Relaxed surfaces of Sc4HfN5 (Immm)

Miller indices refer to the conventional cell with roughly a = 3.2 Å, b = 4.5 Å, c = 16.0 Å. A slab's termination, or an adsorbate's site, needn't be the most stable one. Unless it was free, the lattice is the bulk crystal's, which may come from another functional.

A (105) slab with N added as an adsorbate (8 Hf, 41 N and 32 Sc atoms), relaxed in RPBE with the first 40 atoms held:
81
Lattice="9.0759 0 0 -2.269 11.3789 0 0 0 21.8841" pbc="T T F"
N 2.269 0.002 6.274
N 6.807 0.002 6.274
N 0 2.224 6.285
N 4.538 2.224 6.285
N 2.269 4.552 6.306
N 6.807 4.552 6.306
N 0 6.827 6.292
N 4.538 6.827 6.292
Sc 0 9.069 6.339
N 2.269 9.145 6.315
Sc 4.538 9.069 6.339
N 6.807 9.145 6.315
Hf 0 0.029 6.38
Hf 4.538 0.029 6.38
Sc 2.269 2.312 6.364
Sc 6.807 2.312 6.364
Sc 0 4.566 6.359
Sc 4.538 4.566 6.359
Sc 2.269 6.787 6.351
Sc 6.807 6.787 6.351
N 2.269 2.281 8.543
N 6.807 2.281 8.543
N 0 4.548 8.543
Sc 2.269 4.545 8.55
N 4.538 4.548 8.543
Sc 6.807 4.545 8.55
Sc 0 6.805 8.545
Sc 4.538 6.805 8.545
N 0 9.105 8.531
N 4.538 9.105 8.531
N 2.269 11.364 8.487
N 6.807 11.364 8.487
Sc 2.269 0.022 8.582
Sc 6.807 0.022 8.582
Sc 0 2.307 8.576
Sc 4.538 2.307 8.576
N 2.269 6.847 8.558
N 6.807 6.847 8.558
Hf 2.269 9.088 8.556
Hf 6.807 9.088 8.556
Sc -0.003 0.026 10.845
N 2.268 0.01 10.847
Sc 4.54 0.022 10.845
N 0.015 2.278 10.821
Sc 2.265 2.253 10.827
N 4.52 2.277 10.826
Sc 6.808 2.266 10.823
Sc -0.014 4.525 10.814
Sc 4.552 4.529 10.813
N 0.001 6.833 10.85
Hf 2.269 6.847 10.817
Hf 6.808 6.83 10.832
Sc -0.002 9.133 10.832
N 2.267 9.088 10.823
Sc 4.54 9.13 10.83
N 6.809 9.082 10.824
N 4.538 11.366 10.831
N 2.269 4.576 10.894
N 6.807 4.591 10.877
N 4.538 6.831 10.852
N 6.807 2.277 12.852
Hf 2.268 4.54 12.998
Sc 0.009 6.868 13.038
Sc 4.531 6.868 13.04
Sc 2.261 9.144 13.028
Sc 6.816 9.143 13.032
Sc 4.541 11.329 13.046
Sc -0.002 11.37 13.032
N 4.538 0.005 13.075
N 9.074 -0.001 13.075
Sc -0.02 2.259 13.114
N 2.271 2.332 13.111
Sc 4.539 2.257 13.093
Hf 6.809 4.538 13.094
N 0.022 4.573 13.076
N 4.523 4.566 13.084
N 2.27 6.792 13.065
N 6.807 6.776 13.078
N 0 9.109 13.092
N 4.538 9.112 13.09
N 6.869 2.603 14.218

A (105) slab with N added as an adsorbate (8 Hf, 41 N and 32 Sc atoms), relaxed in RPBE with the first 40 atoms held:
81
Lattice="9.0759 0 0 -2.269 11.3789 0 0 0 21.8841" pbc="T T F"
N 2.269 0.002 6.274
N 6.807 0.002 6.274
N 0 2.224 6.285
N 4.538 2.224 6.285
N 2.269 4.552 6.306
N 6.807 4.552 6.306
N 0 6.827 6.292
N 4.538 6.827 6.292
Sc 0 9.069 6.339
N 2.269 9.145 6.315
Sc 4.538 9.069 6.339
N 6.807 9.145 6.315
Hf 0 0.029 6.38
Hf 4.538 0.029 6.38
Sc 2.269 2.312 6.364
Sc 6.807 2.312 6.364
Sc 0 4.566 6.359
Sc 4.538 4.566 6.359
Sc 2.269 6.787 6.351
Sc 6.807 6.787 6.351
N 2.269 2.281 8.543
N 6.807 2.281 8.543
N 0 4.548 8.543
Sc 2.269 4.545 8.55
N 4.538 4.548 8.543
Sc 6.807 4.545 8.55
Sc 0 6.805 8.545
Sc 4.538 6.805 8.545
N 0 9.105 8.531
N 4.538 9.105 8.531
N 2.269 11.364 8.487
N 6.807 11.364 8.487
Sc 2.269 0.022 8.582
Sc 6.807 0.022 8.582
Sc 0 2.307 8.576
Sc 4.538 2.307 8.576
N 2.269 6.847 8.558
N 6.807 6.847 8.558
Hf 2.269 9.088 8.556
Hf 6.807 9.088 8.556
Sc 0.007 0.01 10.844
N 2.268 0.028 10.826
Sc 4.531 0.009 10.847
N 6.807 0.008 10.849
Sc 2.268 2.241 10.809
Sc 6.808 2.247 10.804
N -0.001 2.275 10.843
N 4.538 2.273 10.842
Sc 0.001 4.547 10.806
Sc 4.537 4.54 10.799
N 0 6.818 10.835
Hf 2.255 6.851 10.837
Hf 6.82 6.853 10.839
Sc 0 9.133 10.828
N 2.284 9.082 10.8
N 6.792 9.08 10.801
N 2.268 4.575 10.904
N 6.808 4.576 10.902
N 4.538 6.831 10.859
Sc 4.537 9.128 10.862
N 0 9.119 12.826
Sc -0.003 2.252 13.021
Sc 4.541 2.251 13.019
Hf 2.267 4.524 13.007
Hf 6.808 4.525 13.006
Sc 4.537 6.854 13.045
Sc 4.539 11.377 13.028
N 0.002 0.001 13.073
Sc 2.267 0.003 13.088
N 4.537 0.001 13.072
N 2.268 2.324 13.103
N 6.808 2.334 13.1
N 0.001 4.558 13.121
N 4.537 4.553 13.112
N 2.274 6.785 13.055
N 6.802 6.785 13.052
Sc 0 6.885 13.143
Sc 2.264 9.147 13.122
N 4.538 9.112 13.105
Sc 6.811 9.148 13.121
N -0.007 9.001 14.199

A (107) slab (6 Hf, 30 N and 24 Sc atoms), relaxed in r2SCAN with the first 24 atoms held:
60
Lattice="4.4909 0 0 -2.2454 13.6968 0 0 0 25.7634" pbc="T T F"
N 2.245 0.356 10.797
Sc 0 0.399 10.858
N 0 2.602 11.203
Sc 2.245 2.613 11.218
Sc 0 4.809 11.553
N 2.245 4.821 11.569
Sc 2.245 7.024 11.914
N 0 7.067 11.974
Hf 0 9.265 12.312
N 2.245 9.265 12.312
N 0 11.462 12.649
Sc 2.245 11.506 12.709
N 0 0.012 13.054
Sc 2.245 0.023 13.07
Sc 0 2.22 13.405
N 2.245 2.231 13.42
Sc 2.245 4.434 13.765
N 0 4.477 13.826
Hf 0 6.675 14.163
N 2.245 6.675 14.163
N 0 8.873 14.5
Sc 2.245 8.916 14.561
Sc 0 11.13 14.921
N 2.245 11.119 14.906
N 0 8.03 7.508
Sc 2.245 8.055 7.523
N 2.245 10.079 7.915
Sc 0 10.06 7.952
Sc 2.245 12.238 8.31
N 0 12.3 8.303
N 0 0.752 8.622
Hf 2.245 0.758 8.732
N 2.245 2.914 8.988
Sc 0 2.969 9.07
N 0 5.11 9.396
Sc 2.245 5.096 9.432
Sc 0 7.317 9.533
N 2.245 7.379 9.571
Sc 2.245 9.62 10.109
N 0 9.678 10.11
N 2.245 11.862 10.448
Hf 0 11.848 10.5
Sc 2.245 13.299 15.208
N 0 13.326 15.287
Sc 2.245 1.827 15.566
N 0 1.856 15.7
Hf 0 4.174 16.146
N 2.245 4.115 16.168
N 0 6.333 16.33
Sc 2.245 6.435 16.324
N 2.245 8.536 16.739
Sc 0 8.59 16.685
Sc 2.245 10.748 17.047
N 0 10.739 17.091
Sc 0 12.899 17.394
N 2.245 12.954 17.486
Hf 0 1.392 17.718
N 2.245 1.43 17.839
N 0 3.477 18.205
Sc 2.245 3.454 18.208

A (107) slab (6 Hf, 30 N and 24 Sc atoms), relaxed in r2SCAN:
60
Lattice="4.4909 0 0 -2.2454 13.6968 0 0 0 25.7736" pbc="T T F"
Sc 0 7.679 7.528
N 2.245 7.658 7.5
N 0 9.728 7.94
Sc 2.245 9.702 7.958
N 2.245 11.915 8.278
Hf 0 11.925 8.384
N 2.245 0.344 8.668
Sc 0 0.416 8.75
N 0 2.576 9.061
Sc 2.245 2.576 9.109
N 2.245 4.733 9.423
Sc 0 4.682 9.451
Sc 2.245 6.928 9.539
N 0 7.052 9.622
Hf 0 9.253 10.133
N 2.245 9.291 10.088
N 0 11.489 10.419
Sc 2.245 11.52 10.544
N 0 0.021 10.866
Sc 2.245 0.046 10.926
N 2.245 2.225 11.244
Sc 0 2.219 11.279
Sc 2.245 4.439 11.594
N 0 4.462 11.621
Hf 0 6.659 11.927
N 2.245 6.668 11.92
N 0 8.872 12.273
Sc 2.245 8.889 12.304
Sc 0 11.123 12.704
N 2.245 11.121 12.688
N 0 13.336 13.085
Sc 2.245 13.334 13.07
N 0 1.888 13.501
Sc 2.245 1.871 13.47
Hf 0 4.101 13.847
N 2.245 4.092 13.854
N 0 6.298 14.153
Sc 2.245 6.321 14.18
Sc 0 8.541 14.495
N 2.245 8.535 14.53
Sc 2.245 10.714 14.848
N 0 10.739 14.908
Sc 0 12.937 15.23
N 2.245 12.968 15.354
Hf 0 1.507 15.641
N 2.245 1.47 15.686
N 0 3.708 16.151
Sc 2.245 3.832 16.234
Sc 0 6.079 16.323
N 2.245 6.027 16.351
N 0 8.184 16.713
Sc 2.245 8.185 16.664
Sc 0 10.344 17.023
N 2.245 10.416 17.105
Hf 2.245 12.532 17.389
N 0 12.542 17.495
N 0 1.032 17.833
Sc 2.245 1.058 17.816
Sc 0 3.081 18.246
N 2.245 3.102 18.274

A (103) slab (8 Hf, 40 N and 32 Sc atoms), relaxed in r2SCAN:
80
Lattice="4.4909 0 0 0 18.5744 0 0 0 25.9218" pbc="T T F"
N 2.245 18.315 7.469
Hf 0 18.284 7.584
Sc 0 6.827 8.044
N 2.245 6.909 8.068
N 0 16.362 8.131
Sc 2.245 16.262 8.192
N 0 4.874 8.62
Sc 2.245 4.848 8.69
Sc 0 14.138 8.736
N 2.245 14.171 8.665
N 2.245 2.747 9.186
Sc 0 2.794 9.223
N 0 12.054 9.219
Sc 2.245 12.065 9.27
N 0 0.48 9.506
Sc 2.245 0.611 9.595
N 2.245 9.882 9.708
Sc 0 9.989 9.748
N 0 7.689 10.025
Hf 2.245 7.754 10.008
Hf 0 16.893 10.331
N 2.245 16.898 10.259
Sc 0 5.44 10.781
N 2.245 5.49 10.754
N 0 14.765 10.84
Sc 2.245 14.715 10.861
Sc 2.245 3.235 11.341
N 0 3.261 11.295
Sc 0 12.574 11.395
N 2.245 12.568 11.376
N 2.245 1.08 11.847
N 0 10.383 11.849
Sc 0 1.102 11.886
Sc 2.245 10.399 11.885
N 2.245 8.168 12.316
Sc 0 8.235 12.36
N 0 17.46 12.425
Sc 2.245 17.53 12.429
N 0 6.035 12.893
Hf 2.245 6.042 12.87
N 2.245 15.279 13.029
Hf 0 15.272 13.052
Sc 0 3.784 13.492
N 2.245 3.854 13.497
N 0 13.146 13.605
Sc 2.245 13.079 13.562
Sc 2.245 1.638 14.036
Sc 0 10.915 14.037
N 0 1.66 14.074
N 2.245 10.931 14.072
N 0 8.746 14.546
Sc 2.245 8.74 14.527
Sc 0 18.079 14.581
N 2.245 18.053 14.627
N 2.245 6.549 15.082
Sc 0 6.599 15.061
Sc 2.245 15.874 15.141
N 0 15.824 15.168
Hf 2.245 4.421 15.591
N 0 4.416 15.663
Hf 0 13.56 15.914
N 2.245 13.625 15.897
Sc 2.245 11.325 16.173
N 0 11.432 16.214
Sc 0 2.129 16.327
N 2.245 2.26 16.416
Sc 0 9.249 16.652
N 2.245 9.26 16.703
Sc 2.245 18.52 16.699
N 0 18.567 16.736
Sc 2.245 7.176 17.186
Sc 0 16.466 17.232
N 0 7.143 17.256
N 2.245 16.44 17.302
Sc 0 5.052 17.73
N 2.245 4.952 17.79
N 0 14.405 17.854
Sc 2.245 14.487 17.878
Hf 2.245 3.03 18.338
N 0 2.999 18.453
